Relaxed structures: amorphous Ti60Ta21Nb19 oxide

A learned potential made each cell by melting and quenching, and DFT then relaxed it at 0 K.

A cell of the glass, with its volume free (Nb6O68Ta6Ti19), relaxed in r2SCAN+rVV10:
99
Lattice="10.86 0 0 0 10.86 0 0 0 10.86" pbc="T T T"
O 3.809 10.706 0.072
O 0.6 7.269 0.256
O 2.067 4.943 0.394
O 5.81 2.862 0.48
Ti 6.884 4.617 0.499
O 7.401 8.572 0.496
Ti 3.352 8.884 0.463
O 2.71 2.54 0.623
O 6.244 0.387 0.718
Ta 4.329 1.616 0.714
O 0.103 0.381 0.85
Ti 1.063 3.355 0.843
O 5.236 5.578 0.988
O 4.984 8.595 1.344
O 3.114 6.861 1.591
Ti 6.797 9.794 1.721
Ta 1.24 6.342 1.79
O 2.352 9.378 1.825
O 0.061 4.812 1.852
O 7.813 4.869 2.009
O 8.761 2.14 2.251
O 8.509 10.238 2.335
Ta 9.915 0.612 2.468
O 4.208 1.376 2.508
O 0.63 2.41 2.5
Ta 4.751 7.161 2.758
O 6.606 7.192 3.224
O 0.843 7.546 3.174
O 2.016 4.971 3.269
O 5.848 10.24 3.325
O 0.43 10.426 3.418
Ti 7.847 5.846 3.532
Ti 0.436 3.835 3.61
O 4.598 5.405 3.61
O 6.522 2.073 3.809
Nb 2.039 9.541 3.79
O 9.327 6.808 3.905
O 3.739 8.21 3.868
Ti 8.306 2.722 3.998
O 9.618 4.095 4.073
Nb 5.187 0.904 4.188
O 9.513 1.279 4.406
O 2.936 0.171 4.54
Nb 3.386 4.347 4.56
O 7.256 4.5 4.64
O 3.923 2.547 4.894
Nb 10.75 7.408 5.05
O 1.512 3.385 5.129
O 1.307 8.716 5.328
O 0.581 5.889 5.754
Ti 2.222 1.601 5.869
O 5.77 0.511 5.964
O 8.224 2.599 6.036
O 3.236 5.197 6.124
O 0.567 1.13 6.221
O 9.552 8.209 6.228
Ti 9.511 1.337 6.424
O 6.339 8.748 6.388
Ti 7.005 4.24 6.527
O 6.115 5.861 6.489
O 8.607 10.676 6.749
Ti 1.43 4.644 7.021
O 3.15 0.582 7.095
O 5.589 3.252 7.13
Ti 5.422 7.383 7.119
O 3.571 7.749 7.103
O 2.531 3.055 7.418
Ta 6.625 10.392 7.358
O 10.757 3.949 7.473
O 8.177 4.576 7.851
Ti 9.519 8.954 7.919
O 0.578 7.942 8.122
Ti 4.183 3.204 8.222
O 9.676 1.844 8.371
Ti 2.411 7.65 8.402
O 5.059 10.105 8.423
O 1.659 5.801 8.495
O 6.898 1.115 8.6
O 7.769 9.263 8.609
Ti 9.461 3.75 8.823
O 5.889 7.42 8.844
O 10.473 10.193 8.779
Nb 3.354 0.065 8.856
O 9.232 7.48 9.128
O 4.302 4.604 9.34
O 1.673 0.949 9.355
O 4.326 1.766 9.387
O 2.512 9.285 9.414
Ti 0.009 6.659 9.482
O 10.144 5.106 9.836
Ti 7.429 7.689 9.8
Ta 10.728 0.854 9.853
O 3.428 7.228 10.028
O 8.013 3.335 10.249
Nb 7.292 1.569 10.323
O 10.834 2.8 10.416
O 7.452 5.924 10.353
O 8.783 0.625 10.608
Ti 3.757 5.601 10.765

A cell of the glass, with its volume free (Nb5O66Ta7Ti18), relaxed in r2SCAN+rVV10:
96
Lattice="10.658 0 0 0 10.658 0 0 0 10.658" pbc="T T T"
O 4.828 2.698 0.039
Ti 6.836 6.162 0.126
O 2.566 3.604 0.313
O 5.055 6.272 0.314
Nb 0.804 2.725 0.413
Ta 3.478 5.276 0.734
O 5.363 8.794 0.685
O 9.979 10.488 0.702
Ti 3.476 9.234 1.029
Ta 10.437 8.365 1.15
O 1.551 8.812 1.144
O 8.371 8.766 1.218
Ta 5.456 1.522 1.308
O 0.105 4.137 1.324
O 3.902 0.25 1.391
O 6.962 0.107 1.711
O 1.34 1.563 1.705
O 7.762 6.031 1.676
O 2.196 5.681 2.047
O 6.608 2.75 2.189
O 4.602 4.669 2.228
O 10.498 6.835 2.292
Nb 8.709 10.634 2.445
O 9.094 1.758 2.553
O 3.798 8.159 2.582
O 4.197 2.175 2.833
Ta 0.526 5.16 2.963
O 10.218 9.385 2.958
Ti 2.497 1.628 3.254
O 9.381 4.52 3.518
Ti 7.765 6.052 3.488
O 1.592 3.429 3.587
Ti 5.26 3.708 3.568
O 2.327 10.487 3.623
O 6.2 7.066 3.684
Ti 8.201 2.976 3.788
O 5.263 10.073 3.909
O 6.931 4.508 4.107
Ta 4.831 8.244 4.135
Ti 0.835 9.704 4.269
O 8.08 10.486 4.265
O 6.316 2.068 4.522
O 8.872 7.027 4.577
O 1.299 5.607 4.715
O 4.113 4.257 4.938
O 0.1 0.421 5.043
Ti 6.363 0.391 5.028
O 2.811 1.954 5.121
O 8.844 2.233 5.224
Ti 2.315 3.935 5.313
O 3.401 7.669 5.292
O 0.687 8.193 5.318
O 5.957 8.566 5.944
Ti 1.908 6.964 6.034
Ti 9.2 0.454 6.078
Ti 9.444 7.529 6.21
O 5.03 0.557 6.455
O 0.987 3.239 6.508
O 9.261 9.299 6.513
O 7.37 0.435 6.719
Ti 3.402 1.285 6.74
O 2.621 5.368 6.771
O 6.058 4.386 7.001
O 2.328 10.536 7.049
O 0.047 6.49 7.184
O 7.953 6.897 7.176
O 3.531 3.088 7.353
Ti 4.343 4.904 7.435
O 9.104 3.902 7.537
Ta 6.362 7.81 7.583
O 9.975 1.161 7.66
O 4.941 6.672 7.756
O 2.027 7.704 7.879
Ta 10.654 2.972 8.007
Ti 7.381 3.966 8.126
Nb 6.103 0.66 8.256
Ti 2.106 9.436 8.491
O 4.225 1.174 8.641
O 6.973 2.279 8.591
O 5.923 9.407 8.599
Nb 0.843 6.375 9.019
O 0.442 9.733 9.103
O 1.668 2.181 9.17
O 0.514 4.528 9.172
O 4.052 4.6 9.217
Ti 3.493 2.794 9.331
O 8.158 10.35 9.283
Ti 9.806 0.278 9.555
O 7.284 4.82 9.697
O 7.19 7.62 9.694
O 3.239 9.373 9.837
O 9.953 2.185 9.96
O 2.32 6.357 10.154
O 10.33 7.274 10.167
O 6.042 0.534 10.284
Nb 6.905 9.385 10.656

A cell of the glass, with its volume free (Nb6O66Ta6Ti18), relaxed in r2SCAN+rVV10:
96
Lattice="10.365 0 0 0 10.365 0 0 0 10.365" pbc="T T T"
O 3.839 7.36 0.036
Ti 1.192 4.555 0.199
O 2.516 2.79 0.291
O 5.184 3.374 0.5
Ti 7.73 8.601 0.473
O 3.352 10.054 0.54
O 5.951 0.965 0.697
Ti 8.725 5.434 0.789
O 0.418 1.073 0.932
Ti 6.909 2.987 0.932
O 9.877 3.759 0.939
O 9.171 9.063 1.465
Ta 0.648 9.385 1.505
O 1.618 7.801 1.642
O 6.372 8.863 1.595
Ti 4.824 10.161 1.635
Ti 2.224 1.633 1.825
O 1.864 5.259 1.826
O 7.369 4.554 1.926
Nb 3.348 6.953 1.911
O 9.132 6.495 2.136
O 7.998 2.048 2.25
O 4.629 5.598 2.315
O 3.977 1.308 2.455
O 4.239 8.404 2.596
O 1.63 0.032 2.843
O 1.681 2.872 2.832
O 5.56 3.101 3.207
O 6.857 6.75 3.382
Ta 6.091 4.981 3.454
O 5.604 10.278 3.533
Ti 1.331 4.636 3.557
O 0.057 8.63 3.721
Ti 8.924 7.403 3.792
Ti 6.119 8.439 3.768
Nb 8.655 2.313 3.913
O 9.883 0.993 4.035
O 2.742 6.788 3.996
O 10.075 3.66 4.068
O 7.791 8.889 4.108
Ta 5.054 1.586 4.221
O 0.146 5.92 4.216
O 7.672 4.173 4.578
Ti 0.716 10.017 4.622
O 3.303 1.468 4.932
O 7.06 1.601 4.873
O 2.521 4.236 4.881
O 5.153 5.186 5.07
O 5.002 8.073 5.349
Ti 9.325 4.96 5.368
O 8.537 6.596 5.37
O 2.325 9.374 5.381
Nb 2.875 7.609 5.636
O 5.098 2.715 6.002
Ti 3.832 4.372 6.045
O 9.903 9.95 6.137
O 8.985 2.776 6.233
O 4.891 0.144 6.447
O 1.392 1.675 6.385
O 1.114 7.208 6.366
Ti 7.002 2.61 6.524
Nb 3.437 1.337 6.891
O 0.221 4.727 6.897
O 3.347 5.941 6.858
O 7.321 9.031 6.924
Ti 5.476 8.829 7.115
Ta 0.214 2.727 7.291
O 6.9 4.245 7.273
O 3.081 3.238 7.535
O 7.287 1.219 7.633
O 3.629 8.263 7.65
Nb 8.83 9.883 7.617
O 8.668 6.107 7.866
Ta 0.263 6.703 7.993
O 5.747 7.079 8.095
O 2.656 0.229 8.187
O 9.759 8.349 8.268
O 9.811 1.234 8.378
Nb 7.018 5.666 8.531
O 4.795 1.871 8.62
Ti 3.81 6.525 8.678
O 4.956 4.958 8.848
O 1.86 7.298 8.856
O 5.382 9.615 8.926
O 0.512 3.266 9.122
Ti 6.285 0.72 9.253
Ti 2.702 9.149 9.338
Ta 3.933 3.41 9.476
O 2.642 5.006 9.48
O 7.889 9.833 9.51
O 7.502 4.425 9.92
O 10.363 5.814 9.901
O 7.942 2.048 10.042
O 1.039 9.385 10
Ti 9.765 2.128 10.214
O 7.707 6.862 10.226

A cell of the glass, with its volume free (Nb6O66Ta6Ti18), relaxed in r2SCAN+rVV10:
96
Lattice="10.3899 0 0 0 10.3899 0 0 0 10.3899" pbc="T T T"
O 6.931 0.922 0.114
O 7.966 6.798 0.31
Ti 8.911 0.561 0.376
Ti 3.955 4.364 0.429
O 10.11 9.489 0.57
O 7.908 3.717 0.769
O 2.86 7.859 0.76
O 2.081 5.107 0.883
Nb 1.491 2.803 1.328
O 0.042 1.669 1.36
O 10.022 5.451 1.362
O 7.736 9.133 1.448
Ti 9.022 7.893 1.669
O 4.861 9.581 1.652
O 5.441 6.916 1.927
O 0.629 7.676 2.023
Nb 6.391 0.136 2.113
O 4.218 4.154 2.121
O 8.291 0.999 2.163
Ti 8.463 4.602 2.205
Ti 3.883 8.116 2.212
O 2.686 1.61 2.29
O 5.713 1.919 2.527
Ti 1.259 5.77 2.644
O 1.275 3.881 2.868
O 8.161 6.539 2.883
O 6.707 4.586 2.99
O 2.602 9.365 2.996
O 9.172 3.419 3.315
Ti 9.475 1.59 3.397
O 2.697 6.667 3.37
O 0.587 0.356 3.481
Ta 6.277 6.479 3.561
O 9.34 8.544 3.557
Ti 0.801 8.931 3.597
Ta 5.31 3.322 3.677
O 6.47 10.078 3.864
Nb 2.662 0.79 3.972
O 4.717 7.79 4.094
O 0.173 6.127 4.26
O 3.701 2.656 4.502
O 4.973 5.299 4.482
O 4.182 0.083 4.812
O 8.539 1.209 4.826
O 6.937 7.849 4.839
Ti 8.783 7.327 5.032
O 6.358 2.775 5.181
O 2.493 4.853 5.217
O 1.635 1.639 5.343
Ta 3.654 6.534 5.302
O 1.431 9.074 5.308
Ti 5.516 9.278 5.345
O 7.687 5.676 5.42
Ti 0.811 5.561 5.93
Ti 2.526 3.098 5.994
O 9.005 8.748 6.142
Ti 7.636 2.01 6.254
O 4.045 8.257 6.313
O 2.017 6.87 6.496
O 9.685 6.363 6.616
O 0.793 3.818 6.665
O 8.555 3.469 6.798
O 4.393 5.795 6.94
O 6.321 9.937 6.859
Ti 2.29 8.952 6.974
O 9.386 1.177 7.157
Ti 8.148 5.361 7.153
O 2.998 0.121 7.343
O 3.509 2.773 7.478
Ti 9.451 9.769 7.546
O 7.387 6.941 7.864
O 6.82 1.809 7.999
O 0.697 9.292 8.144
Nb 10.154 2.78 8.164
O 1.225 1.745 8.274
Ti 3.431 6.392 8.366
O 9.622 4.801 8.611
O 7.016 4.641 8.704
O 2.768 8.083 8.691
Ti 6.39 10.234 8.728
Ta 3.147 1.381 8.809
O 2.1 5.291 8.756
O 8.334 9.87 9.002
O 4.794 0.611 9.201
O 5.962 8.503 9.41
Nb 6.577 6.75 9.51
O 8.946 2.023 9.553
Ta 7.02 2.947 9.62
O 4.687 5.905 9.742
O 0.346 7.233 9.695
Ta 0.494 5.384 9.933
O 0.567 3.399 10.014
O 2.198 0.088 10.055
O 5.333 3.276 10.231
Nb 1.461 8.776 10.215
O 2.959 2.762 10.323

A cell of the glass, with its volume free (Nb6O66Ta6Ti18), relaxed in r2SCAN+rVV10:
96
Lattice="10.6051 0 0 0 10.6051 0 0 0 10.6051" pbc="T T T"
O 3.044 3.03 0.322
Ti 2.603 4.794 0.317
O 1.85 8.122 0.297
O 10.181 9.522 0.405
O 7.761 3.353 0.472
Ti 4.912 6.699 0.474
O 4.55 8.399 0.564
O 8.021 0.514 0.707
O 3.989 0.665 0.92
O 5.423 3.965 0.86
Ti 2.985 9.515 1.146
O 1.138 4.883 1.275
O 10.123 1.77 1.42
O 8.731 5.609 1.466
Ti 4.507 2.398 1.626
Ti 7.15 4.778 1.653
O 3.642 5.866 1.651
O 7.985 8.537 1.708
O 1.68 0.062 1.858
O 6.1 6.422 2.024
O 6.117 1.852 2.264
Ti 10.365 5.509 2.263
Ti 7.264 0.513 2.374
O 5.999 9.756 2.559
Ta 0.18 0.567 2.818
O 2.857 8.584 2.763
O 0.25 7.065 2.881
O 3.549 2.84 3.097
Ti 6.952 7.89 3.113
O 7.239 4.018 3.275
O 8.796 0.507 3.527
Ti 4.118 6.374 3.462
O 0.345 9.501 3.72
O 10.326 4.473 3.773
Ti 1.485 8.07 3.837
O 5.144 7.893 3.941
O 3.761 0.444 4.013
O 0.979 1.744 3.993
O 7.779 6.53 4.111
O 2.579 6.389 4.208
Nb 5.173 9.967 4.36
O 5.07 5.112 4.547
O 7.401 8.955 4.596
O 6.451 0.682 4.704
Ta 2.758 2.139 4.74
Ta 7.118 4.985 4.912
Ti 8.087 10.444 5.35
O 1.75 3.741 5.425
Nb 0.163 4.679 5.564
O 2.001 8.636 5.614
O 8.765 4.5 5.774
O 4.091 2.931 5.891
O 0.287 6.52 5.954
O 2.444 0.842 6.125
O 9.674 9.497 6.126
O 6.679 3.319 6.152
O 4.655 9.448 6.184
O 8.978 1.405 6.442
Nb 4.611 4.592 6.564
O 6.242 5.83 6.577
Ta 2.82 9.717 6.849
O 3.178 5.741 6.982
Ti 10.101 7.898 6.999
O 7.176 10.177 7.002
Ti 8.174 3.054 7.116
O 8.563 7.098 7.206
O 10.366 3.646 7.271
Ti 9.931 0.225 7.633
O 1.051 10.084 7.81
Ti 5.854 9.646 8.054
O 5.788 7.798 8.231
O 4.196 0.091 8.299
O 5.021 4.131 8.296
O 2.905 8.322 8.253
O 7.702 4.592 8.358
Ta 7.148 6.486 8.366
Ti 2.445 6.559 8.44
O 0.585 7.428 8.531
O 2.218 2.209 8.622
O 9.45 9.391 8.68
O 7.639 2.26 8.768
Ti 0.655 3.286 8.812
O 10.194 1.415 9.036
O 1.644 4.866 9.187
Nb 3.473 1.301 9.639
Ta 6.387 3.566 9.641
O 6.733 9.783 9.633
Nb 0.855 9.086 9.681
O 5.243 2.035 9.798
O 3.615 6.128 9.795
O 8.124 7.464 9.758
O 6.324 5.696 10.046
O 2.216 10.422 10.046
O 10.122 3.634 10.133
Nb 8.284 9.155 10.546
Ti 9.161 2.131 10.56

A cell of the glass, with its volume free (Nb5O66Ta7Ti18), relaxed in r2SCAN+rVV10:
96
Lattice="10.5872 0 0 0 10.5872 0 0 0 10.5872" pbc="T T T"
O 4.919 5.412 0.041
O 4.906 1.068 0.081
O 7.391 6.903 0.196
O 9.795 2.313 0.892
Ti 0.184 9.351 0.955
O 3.613 3.389 1.199
O 10.043 5.767 1.201
O 7.019 2.214 1.263
O 2.222 5.768 1.373
Ta 5.838 6.283 1.435
O 1.667 1.651 1.458
O 1.698 8.604 1.523
O 4.503 7.604 1.61
O 8.89 8.809 1.591
O 7.466 4.92 1.688
Ta 5.311 0.853 1.872
O 4.095 10.074 2.067
O 10.428 0.015 2.356
O 1.089 3.735 2.433
O 6.762 10.394 2.383
Nb 0.813 5.615 2.485
Ti 2.738 2.761 2.601
Ti 10.537 2.07 2.676
Nb 7.795 3.362 2.735
Ta 3.198 8.479 2.778
Ti 8.556 10.266 2.777
O 5.161 5.266 2.874
O 6.903 7.362 2.93
O 8.734 1.495 3.204
O 4.472 1.99 3.224
O 9.504 3.736 3.263
O 1.678 7.228 3.614
O 9.683 7.058 3.762
O 3.016 4.269 3.94
O 1.419 1.767 3.997
O 2.816 9.82 4.148
O 6.73 3.177 4.206
O 4.129 7.46 4.174
Ti 4.237 5.68 4.395
Nb 7.875 7.402 4.422
O 8.454 9.441 4.421
O 0.667 5.252 4.654
O 7.829 5.604 5.025
Ti 0.421 7.238 5.015
Ti 1.679 0.206 5.094
Ti 5.099 2.56 5.082
O 0.505 9.302 5.114
O 5.452 0.868 5.431
O 5.336 4.811 5.543
Ti 1.947 4.286 5.558
O 6.585 7.937 5.81
O 10.404 1.065 5.931
O 3.38 2.739 5.922
Ta 9.44 9.974 6.134
O 2.934 5.646 6.17
O 9.306 7.908 6.273
Ta 7.071 4.581 6.444
O 7.994 0.471 6.62
O 6.152 2.843 6.739
O 8.754 3.618 6.738
O 2.241 0.214 6.845
O 0.8 6.791 6.828
O 1.078 3.352 6.955
Ti 6.289 0.913 7.111
Ti 10.073 2.502 7.161
Ti 6.232 7.832 7.526
Ti 3.108 2.171 7.706
O 6.821 5.911 7.681
Ti 2.687 6.92 7.697
O 4.413 7.493 7.669
O 5.91 9.73 7.798
O 10.265 9.738 7.836
O 4.516 1.124 8.039
Ta 10.105 7.647 8.173
O 1.472 8.238 8.498
O 8.04 8.287 8.495
Ti 1.629 10.144 8.607
O 3.652 3.552 8.79
O 1.821 1.523 8.862
O 6.945 1.549 8.862
O 9.786 2.047 8.922
O 9.577 6.028 8.953
O 2.532 5.973 9.134
O 3.248 9.717 9.375
Ti 4.891 10.324 9.377
O 8.12 3.957 9.942
Ta 8.136 2.048 10.148
O 9.967 8.304 10.085
O 1.403 3.698 10.261
Nb 3.172 4.569 10.293
O 6.1 9.181 10.305
O 0.724 10.532 10.253
Ti 0.8 2.034 10.413
Nb 7.955 8.874 10.368
O 8.438 0.109 10.526
Ti 8.693 5.546 10.569
